Relaxed structures: P-3m1 SrMg2As2(0001) on Cmcm BaZnOS(001)

6 cells of SrMg2As2(0001) on 4 of BaZnOS(001), with [1-100] along [100]; the film is strained by +3.1% and −2.8% in the plane and +0.1% along its normal. The learned potential PET-MAD placed the film on the substrate, for up to three pairs of terminations. DFT then relaxed up to 6 Å on each side of the interface, with the rest of the substrate held and the rest of the film rigid, and the same atoms of each slab alone.

The interface (36 As, 24 Ba, 36 Mg, 24 O, 24 S, 18 Sr and 24 Zn atoms), relaxed in r2SCAN+rVV10:
186
Lattice="7.8639 0 0 0 12.8377 0 0 0 56" pbc="T T F"
S 1.962 10.242 7.529
S 5.894 10.242 7.529
Ba 3.93 7.707 8.12
Ba 7.862 7.707 8.12
Zn 3.927 11.32 8.1
Zn 7.859 11.32 8.1
O 1.961 6.512 9.252
O 5.893 6.512 9.252
O 3.93 12.434 9.577
O 7.862 12.434 9.577
Zn 0 1.182 10.715
Zn 3.932 1.182 10.715
S 1.967 2.44 10.746
S 5.899 2.44 10.746
Ba 0.005 4.923 10.873
Ba 3.937 4.923 10.873
Zn 1.964 7.624 10.877
Zn 5.896 7.624 10.877
S 3.929 8.87 10.911
S 7.861 8.87 10.911
Ba 1.965 11.466 10.939
Ba 5.897 11.466 10.939
O 1.961 6.348 12.354
O 5.893 6.348 12.354
O 0 0.075 12.455
O 3.932 0.075 12.455
Ba 1.966 1.371 13.917
Ba 5.898 1.371 13.917
S 0 3.935 13.917
S 3.932 3.935 13.917
Zn 1.966 5.155 13.917
Zn 5.898 5.155 13.917
Ba 0 7.79 13.917
Ba 3.932 7.79 13.917
S 1.966 10.354 13.917
S 5.898 10.354 13.917
Zn 0 11.574 13.917
Zn 3.932 11.574 13.917
O 0 0 15.441
O 3.932 0 15.441
O 1.966 6.419 15.441
O 5.898 6.419 15.441
Zn 0 1.264 16.964
Zn 3.932 1.264 16.964
S 1.966 2.483 16.964
S 5.898 2.483 16.964
Ba 0 5.047 16.964
Ba 3.932 5.047 16.964
Zn 1.966 7.683 16.964
Zn 5.898 7.683 16.964
S 0 8.902 16.964
S 3.932 8.902 16.964
Ba 1.966 11.466 16.964
Ba 5.898 11.466 16.964
O 0 0 18.488
O 3.932 0 18.488
O 1.966 6.419 18.488
O 5.898 6.419 18.488
Ba 1.966 1.371 20.011
Ba 5.898 1.371 20.011
S 0 3.935 20.011
S 3.932 3.935 20.011
Zn 1.966 5.155 20.011
Zn 5.898 5.155 20.011
Ba 0 7.79 20.011
Ba 3.932 7.79 20.011
S 1.966 10.354 20.011
S 5.898 10.354 20.011
Zn 0 11.574 20.011
Zn 3.932 11.574 20.011
O 1.968 6.485 21.505
O 5.896 6.5 21.477
O 3.939 12.779 21.548
O 7.85 12.779 21.546
Zn 3.921 1.228 23.015
Zn 7.845 1.222 23.017
S 1.952 2.451 22.991
S 5.887 2.485 22.988
Ba 0.053 5.048 23.017
Ba 3.9 5.076 23.016
Ba 1.965 11.369 23.045
Ba 5.894 11.352 23.013
Zn 1.96 7.643 23.235
Zn 5.913 7.603 23.2
S 7.86 8.877 23.223
S 3.943 8.856 23.269
O 5.939 6.034 24.368
O 1.949 6.11 24.441
O 3.882 0.034 24.584
O 7.838 0.02 24.582
Ba 5.847 1.127 25.738
Zn 5.927 4.814 25.747
Ba 1.917 1.187 25.794
S 3.903 3.82 26.079
Zn 2.058 5.539 26.203
S 0.056 3.804 26.253
Mg 3.621 8.775 28.247
Mg 7.436 6.571 28.342
Mg 3.764 4.326 28.426
Mg 7.525 10.923 28.423
Mg 7.639 2.72 28.488
As 2.228 6.55 28.611
Mg 3.657 0.202 28.828
As 6.282 0.324 29.03
As 6.178 8.786 29.027
As 2.261 10.893 29.015
As 2.303 2.322 29.325
As 6.196 4.597 29.484
Sr 0.949 8.771 31.023
Sr 0.938 0.234 31.132
Sr 4.909 6.703 31.129
Sr 4.943 10.878 31.119
Sr 4.941 2.406 31.2
Sr 1.008 4.539 31.151
As 3.606 0.221 33.049
As 3.579 8.8 33.033
As 7.531 10.92 33.038
As 7.541 2.379 33.08
As 3.596 4.538 33.073
As 7.542 6.677 33.057
Mg 6.184 0.241 33.867
Mg 2.252 2.38 33.867
Mg 6.184 4.52 33.867
Mg 2.252 6.659 33.867
Mg 6.184 8.799 33.867
Mg 2.252 10.939 33.867
Mg 3.606 0.24 35.763
Mg 7.538 2.38 35.763
Mg 3.606 4.519 35.763
Mg 7.538 6.659 35.763
Mg 3.606 8.798 35.763
Mg 7.538 10.938 35.763
As 6.198 0.24 36.573
As 2.266 2.38 36.573
As 6.198 4.52 36.573
As 2.266 6.659 36.573
As 6.198 8.799 36.573
As 2.266 10.938 36.573
Sr 0.964 0.24 38.516
Sr 4.895 2.38 38.516
Sr 0.964 4.52 38.516
Sr 4.895 6.659 38.516
Sr 0.964 8.799 38.516
Sr 4.895 10.938 38.516
As 3.593 0.242 40.457
As 7.525 2.381 40.457
As 3.593 4.521 40.457
As 7.525 6.66 40.457
As 3.593 8.8 40.457
As 7.525 10.94 40.457
Mg 6.184 0.241 41.265
Mg 2.252 2.38 41.265
Mg 6.184 4.52 41.265
Mg 2.252 6.659 41.265
Mg 6.184 8.799 41.265
Mg 2.252 10.939 41.265
Mg 3.606 0.24 43.161
Mg 7.538 2.38 43.161
Mg 3.606 4.519 43.161
Mg 7.538 6.659 43.161
Mg 3.606 8.798 43.161
Mg 7.538 10.938 43.161
As 6.198 0.24 43.971
As 2.266 2.38 43.971
As 6.198 4.52 43.971
As 2.266 6.659 43.971
As 6.198 8.799 43.971
As 2.266 10.938 43.971
Sr 0.957 0.242 45.892
Sr 4.889 2.382 45.892
Sr 0.957 4.522 45.892
Sr 4.889 6.661 45.892
Sr 0.957 8.801 45.892
Sr 4.889 10.941 45.892
As 3.596 0.241 47.906
As 7.528 2.38 47.906
As 3.596 4.52 47.906
As 7.528 6.66 47.906
As 3.596 8.799 47.906
As 7.528 10.939 47.906
Mg 6.18 0.241 48.491
Mg 2.248 2.38 48.491
Mg 6.18 4.52 48.491
Mg 2.248 6.66 48.491
Mg 6.18 8.799 48.491
Mg 2.248 10.939 48.491

The strained slab of P-3m1 SrMg2As2(0001) alone (36 As, 36 Mg and 18 Sr atoms), relaxed in r2SCAN+rVV10:
90
Lattice="7.8639 0 0 0 12.8377 0 0 0 33.6" pbc="T T F"
Mg 3.603 0.26 6.826
Mg 7.535 2.4 6.826
Mg 3.603 4.539 6.826
Mg 7.535 6.68 6.825
Mg 3.603 8.819 6.825
Mg 7.535 10.958 6.825
As 6.188 0.258 7.415
As 2.257 2.398 7.413
As 6.189 4.538 7.415
As 2.257 6.678 7.414
As 6.189 8.817 7.413
As 2.257 10.956 7.414
Sr 0.976 0.257 9.422
Sr 4.907 2.396 9.423
Sr 0.974 4.537 9.422
Sr 4.91 6.676 9.422
Sr 0.977 8.816 9.422
Sr 4.909 10.955 9.423
As 3.594 0.258 11.341
As 7.526 2.397 11.341
As 3.594 4.537 11.341
As 7.526 6.677 11.341
As 3.594 8.816 11.341
As 7.526 10.956 11.341
Mg 6.18 0.259 12.152
Mg 2.248 2.398 12.152
Mg 6.18 4.538 12.152
Mg 2.248 6.677 12.152
Mg 6.18 8.817 12.152
Mg 2.248 10.957 12.152
Mg 3.602 0.258 14.048
Mg 7.534 2.398 14.048
Mg 3.602 4.537 14.048
Mg 7.534 6.677 14.048
Mg 3.602 8.816 14.048
Mg 7.534 10.956 14.048
As 6.194 0.258 14.857
As 2.262 2.398 14.857
As 6.194 4.538 14.857
As 2.262 6.677 14.857
As 6.194 8.817 14.857
As 2.262 10.956 14.857
Sr 0.96 0.259 16.8
Sr 4.892 2.398 16.8
Sr 0.96 4.538 16.8
Sr 4.892 6.677 16.8
Sr 0.96 8.817 16.8
Sr 4.892 10.956 16.8
As 3.589 0.26 18.742
As 7.521 2.399 18.742
As 3.589 4.539 18.742
As 7.521 6.678 18.742
As 3.589 8.818 18.742
As 7.521 10.958 18.742
Mg 6.18 0.259 19.549
Mg 2.248 2.398 19.549
Mg 6.18 4.538 19.549
Mg 2.248 6.677 19.549
Mg 6.18 8.817 19.549
Mg 2.248 10.957 19.549
Mg 3.602 0.258 21.446
Mg 7.534 2.398 21.446
Mg 3.602 4.537 21.446
Mg 7.534 6.677 21.446
Mg 3.602 8.816 21.446
Mg 7.534 10.956 21.446
As 6.194 0.258 22.255
As 2.262 2.398 22.255
As 6.194 4.538 22.255
As 2.262 6.677 22.255
As 6.194 8.817 22.255
As 2.262 10.956 22.255
Sr 0.953 0.261 24.177
Sr 4.885 2.4 24.177
Sr 0.953 4.54 24.177
Sr 4.885 6.679 24.177
Sr 0.953 8.819 24.177
Sr 4.885 10.959 24.177
As 3.592 0.259 26.191
As 7.524 2.398 26.191
As 3.592 4.538 26.191
As 7.524 6.677 26.191
As 3.592 8.817 26.191
As 7.524 10.957 26.191
Mg 6.176 0.259 26.775
Mg 2.244 2.398 26.775
Mg 6.176 4.538 26.775
Mg 2.244 6.678 26.775
Mg 6.176 8.817 26.775
Mg 2.244 10.957 26.775
